Relaxed surfaces of Nb4V12B8BeSi (P4/mcc)

Miller indices refer to the conventional cell with roughly a = 5.8 Å, c = 16.9 Å. A slab's termination, or an adsorbate's site, needn't be the most stable one. Unless it was free, the lattice is the bulk crystal's, which may come from another functional.

A (001) slab (32 B, 4 Be, 16 Nb, 4 Si and 48 V atoms), relaxed in r2SCAN:
104
Lattice="8.2765 0 0 0 8.2765 0 0 0 31.8729" pbc="T T F"
Si 4.138 0 7.409
Be 0 0 7.565
V 2.076 0.533 8.588
V 4.734 2.062 8.607
V 7.685 2.079 8.618
V 2.072 3.581 8.641
V 6.205 4.696 8.641
V 0.592 6.197 8.618
V 3.542 6.214 8.607
V 6.2 7.744 8.588
V 0 0 9.993
V 4.138 0 10.02
B 6.21 1.168 9.992
B 1.163 2.069 9.963
B 2.977 2.067 9.957
B 6.208 2.983 9.991
V 0 4.138 9.988
V 4.138 4.138 9.982
B 2.069 5.293 9.991
B 5.299 6.209 9.957
B 7.113 6.208 9.963
B 2.066 7.108 9.992
Nb 2.066 0.584 11.664
Nb 4.719 2.076 11.669
Nb 7.695 2.071 11.67
Nb 2.072 3.555 11.668
Nb 6.204 4.722 11.668
Nb 0.581 6.205 11.67
Nb 3.557 6.201 11.669
Nb 6.211 7.692 11.664
V 0 0 13.33
V 4.138 0 13.319
B 6.204 1.147 13.339
B 1.146 2.071 13.338
B 2.992 2.063 13.338
B 6.212 2.995 13.34
V 0 4.138 13.324
V 4.138 4.138 13.334
B 2.065 5.281 13.34
B 5.284 6.213 13.338
B 7.131 6.205 13.338
B 2.072 7.129 13.339
V 2.049 0.626 14.754
V 7.65 2.049 14.757
V 4.765 2.089 14.756
V 2.089 3.509 14.756
V 6.187 4.767 14.756
V 0.627 6.227 14.757
V 3.511 6.187 14.756
V 6.228 7.651 14.754
Be 0 0 15.937
Si 4.138 0 15.936
Si 0 4.138 15.937
Be 4.138 4.138 15.936
V 6.227 0.629 17.117
V 0.627 2.049 17.116
V 3.512 2.089 17.116
V 6.187 3.513 17.119
V 2.089 4.764 17.119
V 4.765 6.188 17.116
V 7.649 6.228 17.116
V 2.049 7.647 17.117
V 0 0 18.539
V 4.138 0 18.549
B 2.073 1.143 18.533
B 5.284 2.067 18.535
B 7.131 2.075 18.535
B 2.066 2.991 18.534
V 4.138 4.138 18.543
B 6.211 5.286 18.534
B 1.146 6.202 18.535
B 2.993 6.209 18.535
B 6.203 7.133 18.533
V 0 4.138 18.554
Nb 6.211 0.583 20.205
Nb 0.581 2.062 20.204
Nb 3.557 2.067 20.203
Nb 6.204 3.554 20.209
Nb 2.073 4.722 20.209
Nb 4.72 6.21 20.203
Nb 7.695 6.214 20.204
Nb 2.066 7.693 20.205
V 0 0 21.891
V 4.138 0 21.885
B 2.07 1.155 21.882
B 5.302 2.07 21.91
B 7.116 2.071 21.916
B 2.072 2.97 21.881
V 0 4.138 21.853
V 4.138 4.138 21.88
B 6.204 5.306 21.881
B 1.161 6.205 21.916
B 2.975 6.207 21.91
B 6.207 7.122 21.882
V 6.21 0.557 23.232
V 2.066 7.719 23.232
V 0.596 2.076 23.266
V 3.546 2.059 23.255
V 6.214 3.606 23.284
V 2.062 4.671 23.284
V 4.73 6.218 23.255
V 7.68 6.201 23.266
Be 4.138 4.138 24.308
Si 0 4.138 24.464

A (001) slab (16 B, 2 Be, 8 Nb, 2 Si and 24 V atoms), relaxed in r2SCAN with the first 26 atoms held:
52
Lattice="5.8524 0 0 0 5.8524 0 0 0 30.6955" pbc="T T F"
Nb 3.977 1.046 11.663
Nb 1.046 1.875 11.663
Nb 4.806 3.977 11.663
Nb 1.875 4.806 11.663
V 0 0 13.33
B 2.275 0.656 13.338
B 5.197 2.275 13.338
V 2.926 2.926 13.319
B 0.656 3.577 13.338
B 3.577 5.197 13.338
V 3.958 1.004 14.759
V 1.004 1.894 14.759
V 4.849 3.958 14.759
V 1.894 4.849 14.759
Be 0 0 15.936
Si 2.926 2.926 15.936
V 1.894 1.004 17.114
V 4.849 1.894 17.114
V 1.004 3.958 17.114
V 3.958 4.849 17.114
V 0 0 18.543
B 3.577 0.656 18.535
B 0.656 2.275 18.535
B 5.197 3.577 18.535
B 2.275 5.197 18.535
V 2.926 2.926 18.554
Si 2.926 2.926 7.406
Be 0 0 7.583
V 3.972 1.073 8.592
V 1.073 1.88 8.592
V 4.779 3.972 8.592
V 1.88 4.779 8.592
V 0 0 9.997
B 2.278 0.641 9.977
B 5.212 2.278 9.977
V 2.926 2.926 10.027
B 0.641 3.574 9.977
B 3.574 5.212 9.977
Nb 1.875 1.049 20.206
Nb 4.803 1.875 20.206
Nb 1.049 3.978 20.206
Nb 3.978 4.803 20.206
V 0 0 21.897
B 3.569 0.643 21.899
B 0.643 2.284 21.899
V 2.926 2.926 21.891
B 5.21 3.569 21.899
B 2.284 5.21 21.899
V 1.873 1.055 23.248
V 4.797 1.873 23.248
V 1.055 3.979 23.248
V 3.979 4.797 23.248

A (103) slab (48 B, 6 Be, 24 Nb, 6 Si and 72 V atoms), relaxed in r2SCAN:
156
Lattice="5.8524 0 0 0 24.5034 0 0 0 26.2593" pbc="T T F"
B 3.602 7.019 7.491
B 0.662 19.265 7.5
V 4.074 4.877 7.67
Nb 4.741 9.109 7.739
V 1.13 17.106 7.69
Nb 1.806 21.349 7.749
V 5.808 6.513 7.824
V 2.861 18.751 7.84
Si 2.946 2.63 7.924
B 5.155 11.445 7.854
B 2.213 23.682 7.868
V 4.101 13.244 8.006
V 1.098 0.942 8.091
Be 0.011 14.938 8.09
V 1.067 4.261 8.219
B 2.297 6.124 8.205
V 2.934 11.023 8.181
V 3.971 16.481 8.224
B 5.206 18.373 8.21
V 5.84 23.286 8.166
Nb 1.905 8.495 8.316
Nb 4.823 20.75 8.327
B 0.626 10.526 8.563
B 3.529 22.768 8.584
V 3.806 0.414 8.75
V 0.845 12.695 8.726
B 5.239 4.934 9.473
B 2.307 17.202 9.483
V 4.833 2.698 9.617
V 1.901 14.993 9.624
Nb 3.982 6.982 9.805
B 3.573 9.372 9.753
Nb 1.043 19.235 9.818
B 0.638 21.626 9.765
V 2.942 4.469 9.859
V 0.009 16.73 9.862
V 4.847 11.225 10.007
V 1.878 23.504 9.998
Be 5.825 0.518 10.114
Si 2.908 12.777 10.086
V 1.895 2.018 10.174
V 5.841 8.879 10.174
V 4.851 14.293 10.161
V 2.904 21.131 10.186
Nb 1.072 6.392 10.331
Nb 3.99 18.65 10.339
B 0.667 3.984 10.353
B 3.595 16.247 10.364
V 1.861 10.599 10.532
V 4.799 22.876 10.512
B 2.271 8.432 10.666
B 5.184 20.692 10.675
B 3.572 2.829 11.475
B 0.65 15.089 11.482
V 3.937 0.641 11.616
V 0.986 12.877 11.63
Nb 4.813 4.881 11.824
B 5.212 7.276 11.82
Nb 1.883 17.142 11.832
B 2.284 19.536 11.831
V 5.844 2.367 11.942
V 3.952 9.182 11.938
V 2.92 14.632 11.95
V 0.983 21.412 11.973
Be 0.007 10.693 12.124
Si 2.928 22.94 12.142
V 0.999 0.004 12.258
V 2.931 6.796 12.263
V 3.952 12.244 12.257
V 5.851 19.059 12.283
B 2.265 1.893 12.384
Nb 1.886 4.29 12.394
B 5.192 14.152 12.38
Nb 4.815 16.55 12.395
V 1.011 8.537 12.56
V 3.966 20.762 12.596
B 0.666 6.337 12.731
B 3.583 18.586 12.743
B 5.186 0.737 13.528
B 2.269 12.991 13.517
V 1.886 10.815 13.664
V 4.842 23.04 13.7
Nb 3.966 2.784 13.865
B 3.587 5.18 13.875
Nb 1.037 15.027 13.864
B 0.66 17.425 13.879
V 2.922 0.277 13.996
V 4.853 7.07 14.001
V 0.002 12.518 13.976
V 1.9 19.333 14.002
Si 2.925 8.637 14.117
Be 5.845 20.884 14.135
V 0.009 4.707 14.318
V 4.869 10.165 14.286
V 2.932 16.945 14.309
V 1.9 22.395 14.321
Nb 1.04 2.193 14.435
B 3.568 12.041 14.428
Nb 3.97 14.435 14.428
B 0.641 24.301 14.44
V 1.915 6.433 14.644
V 4.866 18.7 14.629
B 2.28 4.244 14.785
B 5.202 16.488 14.777
B 0.668 10.885 15.585
B 3.581 23.145 15.593
V 1.053 8.701 15.747
V 3.991 20.978 15.728
Nb 4.78 0.682 15.929
B 5.186 3.089 15.906
Nb 1.862 12.927 15.921
B 2.258 15.33 15.895
V 3.957 5.055 16.086
Be 0.027 6.556 16.145
V 2.949 10.446 16.073
V 1.001 17.284 16.098
V 0.012 22.698 16.085
Si 2.944 18.8 16.173
V 3.975 8.073 16.262
V 1.006 20.352 16.252
V 2.911 2.604 16.401
Nb 4.81 12.342 16.442
V 5.844 14.847 16.397
Nb 1.87 0.092 16.455
B 5.215 9.951 16.494
B 2.28 22.205 16.506
V 1.02 4.375 16.642
V 3.952 16.584 16.636
B 0.614 2.14 16.786
B 3.545 14.376 16.776
V 2.046 6.659 17.51
V 5.008 18.882 17.533
B 2.324 8.809 17.676
B 5.226 21.051 17.697
Nb 1.03 10.827 17.932
Nb 3.948 23.082 17.943
V 4.786 2.813 18.04
B 0.646 13.204 18.049
V 1.882 15.096 18.036
B 3.555 0.95 18.054
V 0.012 8.291 18.093
V 2.919 20.554 18.078
V 4.754 6.132 18.168
Be 5.841 16.639 18.169
Si 2.907 4.444 18.335
V 1.751 18.333 18.254
V 0.044 0.56 18.435
B 3.64 7.895 18.392
V 2.992 12.826 18.42
B 0.697 20.132 18.405
Nb 4.047 10.228 18.51
Nb 1.112 22.468 18.52
V 1.778 2.197 18.59
V 4.722 14.471 18.569
B 2.25 0.055 18.769
B 5.19 12.312 18.759

A (102) slab (48 B, 6 Be, 24 Nb, 6 Si and 72 V atoms), relaxed in r2SCAN:
156
Lattice="5.8524 0 0 0 20.7164 0 0 0 29.6387" pbc="T T F"
Si 2.974 8.893 7.546
V 1.022 10.347 7.58
V 1.107 7.287 7.97
B 2.217 5.503 8.112
B 3.576 15.713 8.122
Nb 4.022 13.536 8.407
Nb 1.799 3.187 8.452
V 5.845 5.139 8.499
B 0.657 1.1 8.618
B 5.215 11.374 8.577
V 5.763 15.677 8.593
V 3.82 6.869 8.723
B 2.213 15.059 8.919
V 2.854 0.623 9.011
B 3.53 4.727 8.987
V 2.916 11.013 8.969
V 2.302 17.331 8.972
Nb 4.816 2.699 9.139
Nb 1.02 13.013 9.069
V 4.835 9.248 9.186
V 1.064 19.706 9.203
B 5.187 0.356 9.482
B 0.659 10.678 9.625
V 1.886 8.731 9.825
V 3.957 19.16 9.875
Be 0.045 17.651 10.029
Be 5.839 7.227 10.056
V 1.882 5.723 10.236
V 3.946 16.077 10.19
B 5.195 14.182 10.332
B 0.638 3.839 10.38
Nb 4.8 11.851 10.831
V 1.009 15.579 10.827
Nb 1.037 1.504 10.892
V 2.901 3.44 10.888
V 4.804 5.211 10.864
B 3.56 9.775 10.93
V 2.923 13.78 10.851
B 2.298 20.175 10.949
B 0.657 13.449 11.411
V 0.011 19.774 11.442
Nb 3.981 1.037 11.512
B 5.181 3.101 11.456
V 3.938 7.654 11.49
V 5.848 9.407 11.488
Nb 1.868 11.387 11.527
V 1.93 18.035 11.482
B 2.268 9.036 12.009
B 3.592 19.416 12.012
V 4.86 17.513 12.242
V 1.009 7.154 12.257
Si 2.931 5.599 12.446
Si 2.916 15.955 12.418
V 0.981 4.069 12.587
V 4.85 14.408 12.55
B 2.282 2.201 12.814
B 3.573 12.548 12.78
V 3.962 3.556 13.332
B 5.189 8.121 13.349
Nb 3.97 10.203 13.262
V 5.85 12.172 13.321
V 1.885 13.908 13.296
B 0.659 18.492 13.339
Nb 1.882 20.573 13.274
V 5.851 1.825 13.352
B 3.577 1.447 13.89
V 4.849 5.999 13.95
V 2.924 7.772 13.903
Nb 1.043 9.734 13.949
B 2.271 11.805 13.871
V 1.005 16.361 13.931
V 2.928 18.132 13.884
Nb 4.815 20.101 13.953
B 0.656 7.389 14.431
B 5.194 17.749 14.417
V 1.896 5.49 14.682
V 3.953 15.851 14.652
Be 0.001 3.964 14.839
Be 5.852 14.323 14.8
V 1.899 2.436 14.987
V 3.956 12.796 14.956
B 0.658 0.538 15.222
B 5.197 10.897 15.208
V 4.847 1.925 15.708
Nb 4.809 8.553 15.689
V 2.928 10.515 15.736
V 1.003 12.287 15.689
B 2.275 16.839 15.749
Nb 1.037 18.902 15.685
V 2.924 0.154 15.754
B 3.581 6.481 15.768
V 3.967 4.378 16.343
V 0.002 6.115 16.318
B 0.664 10.166 16.29
V 1.89 14.73 16.307
V 0.001 16.461 16.287
B 5.193 20.511 16.3
Nb 1.883 8.084 16.377
Nb 3.971 18.43 16.365
B 3.571 16.086 16.825
B 2.28 5.738 16.859
V 1.002 3.878 17.088
V 4.871 14.217 17.051
Si 2.937 2.331 17.221
Si 2.921 12.688 17.192
V 0.992 0.774 17.397
V 4.843 11.133 17.382
B 3.584 9.251 17.63
B 2.26 19.587 17.627
Nb 3.985 6.899 18.112
V 1.915 10.632 18.149
Nb 1.871 17.25 18.126
V 3.923 0.252 18.157
B 5.196 4.838 18.228
V 0.005 8.88 18.151
B 0.671 15.185 18.183
V 5.841 19.229 18.197
B 2.293 8.511 18.709
Nb 4.815 16.783 18.746
B 3.554 18.828 18.69
V 4.844 2.707 18.812
V 2.929 4.506 18.787
Nb 1.052 6.435 18.808
V 1.049 13.076 18.775
V 2.951 14.847 18.751
B 0.657 4.105 19.306
B 5.215 14.447 19.259
V 1.907 2.209 19.449
V 3.97 12.563 19.403
Be 5.808 0.636 19.61
Be 0.013 11.06 19.583
V 3.967 9.555 19.814
V 1.895 19.842 19.764
B 5.193 7.609 20.013
B 0.665 17.931 20.157
V 4.789 19.297 20.435
V 1.017 9.039 20.453
Nb 1.037 15.588 20.5
Nb 4.832 5.273 20.57
V 2.999 17.664 20.628
V 3.551 0.955 20.667
B 3.639 3.228 20.72
V 2.936 7.273 20.67
B 2.323 13.559 20.652
V 2.033 11.418 20.916
V 0.089 2.61 21.046
B 5.195 17.187 21.021
B 0.637 6.912 21.061
V 0.008 13.148 21.139
Nb 1.83 4.75 21.232
Nb 4.053 15.1 21.187
B 2.277 2.574 21.517
B 3.635 12.783 21.527
V 4.745 11 21.669
V 4.83 7.939 22.059
Si 2.878 9.394 22.092

A (112) slab (48 B, 6 Be, 24 Nb, 6 Si and 72 V atoms), relaxed in r2SCAN:
156
Lattice="8.2765 0 0 0 18.9912 0 0 0 25.3518" pbc="T T F"
B 6.23 3.721 7.554
B 6.185 13.217 7.554
V 4.767 2.3 7.729
Nb 2.081 5.696 7.692
V 7.647 11.796 7.729
Nb 2.057 15.192 7.692
V 7.668 2.237 7.777
V 4.747 11.732 7.777
V 0.08 7.472 7.91
V 4.015 7.544 7.923
V 0.123 17.039 7.923
V 4.058 16.968 7.91
B 1.198 3.501 8.238
B 2.941 3.489 8.237
V 6.137 8.985 8.226
B 1.197 12.985 8.237
B 2.94 12.996 8.238
V 6.277 18.481 8.226
Nb 4.721 5.001 8.833
Nb 7.704 5 8.834
B 6.207 6.876 8.786
Nb 4.711 14.496 8.834
Nb 7.694 14.496 8.833
B 6.208 16.371 8.786
Si 4.046 0.261 8.875
Si 0.092 9.757 8.875
Be 0.056 0.27 8.996
V 2.034 1.624 9.034
Be 4.082 9.766 8.996
V 2.105 11.12 9.034
B 6.209 3.063 9.156
B 6.206 12.559 9.156
V 2.088 8.409 9.252
V 2.05 17.905 9.252
B 1.139 6.48 9.674
B 3.006 6.473 9.68
B 1.132 15.968 9.68
B 2.999 15.975 9.674
V 6.202 0.943 10.041
V 6.213 10.438 10.041
V 0.002 2.599 10.073
V 4.133 2.605 10.075
V 0.006 12.101 10.075
V 4.136 12.095 10.073
V 4.776 7.768 10.238
V 7.639 17.263 10.238
Nb 2.072 4.364 10.303
V 7.647 7.761 10.261
Nb 2.067 13.86 10.303
V 4.768 17.257 10.261
B 6.209 6.075 10.466
B 6.206 15.57 10.466
B 2.073 2.102 11.162
B 2.065 11.598 11.162
V 0.644 0.401 11.328
Nb 6.208 3.851 11.328
V 3.494 9.896 11.328
Nb 6.206 13.347 11.328
V 3.5 0.377 11.352
V 0.639 9.872 11.352
V 4.145 5.564 11.508
V 8.272 5.575 11.514
V 4.142 15.071 11.514
V 8.27 15.059 11.508
V 2.053 7.136 11.604
V 2.086 16.632 11.604
B 5.277 1.677 11.95
B 7.131 1.671 11.951
B 5.283 11.167 11.951
B 7.138 11.172 11.95
B 2.071 5.091 12.574
B 2.068 14.587 12.574
Nb 0.58 3.184 12.674
Nb 3.558 3.183 12.678
V 6.231 6.595 12.698
Be 0 7.931 12.676
Si 4.151 7.931 12.676
V 6.231 9.268 12.654
Nb 0.58 12.678 12.678
Nb 3.558 12.68 12.674
V 6.184 16.091 12.698
Be 4.138 17.427 12.676
Si 8.264 17.427 12.676
V 6.184 18.763 12.654
B 2.068 1.276 12.778
B 2.071 10.771 12.778
B 5.283 4.696 13.4
B 7.138 4.69 13.401
B 5.277 14.186 13.401
B 7.131 14.192 13.4
V 2.053 8.727 13.748
V 2.086 18.222 13.748
V 4.142 0.791 13.838
V 8.27 0.803 13.844
V 4.145 10.299 13.844
V 8.272 10.287 13.838
Nb 6.206 2.516 14.024
V 0.639 5.99 14
V 3.494 5.966 14.024
Nb 6.208 12.011 14.024
V 0.644 15.462 14.024
V 3.5 15.486 14
B 2.065 4.265 14.19
B 2.073 13.761 14.19
B 6.206 0.292 14.886
B 6.209 9.788 14.886
Nb 2.067 2.003 15.049
Nb 2.072 11.498 15.049
V 4.776 8.095 15.114
V 7.647 8.101 15.091
V 4.768 17.597 15.091
V 7.639 17.591 15.114
V 0.006 3.762 15.277
V 4.136 3.768 15.279
V 6.213 5.424 15.311
V 0.002 13.263 15.279
V 4.133 13.257 15.277
V 6.202 14.92 15.311
B 1.139 9.383 15.677
B 3.006 9.39 15.672
B 1.132 18.886 15.672
B 2.999 18.878 15.677
V 2.088 7.454 16.1
V 2.05 16.949 16.1
B 6.206 3.304 16.196
B 6.209 12.799 16.196
V 2.105 4.743 16.318
V 2.034 14.238 16.318
Be 4.082 6.097 16.356
Be 0.056 15.593 16.356
Nb 4.711 1.366 16.518
Nb 7.694 1.366 16.519
Si 0.092 6.106 16.477
Nb 4.721 10.862 16.519
Nb 7.704 10.862 16.518
Si 4.046 15.601 16.477
B 6.207 8.987 16.565
B 6.208 18.482 16.565
B 1.197 2.878 17.115
B 2.94 2.866 17.114
V 6.137 6.877 17.126
B 1.198 12.362 17.114
B 2.941 12.373 17.115
V 6.277 16.373 17.126
V 4.015 8.319 17.429
V 0.08 8.39 17.442
V 0.123 17.814 17.429
V 4.058 17.886 17.442
V 4.747 4.13 17.575
V 7.647 4.066 17.623
V 4.767 13.562 17.623
V 7.668 13.626 17.575
Nb 2.057 0.671 17.659
Nb 2.081 10.166 17.659
B 6.185 2.646 17.798
B 6.23 12.142 17.798
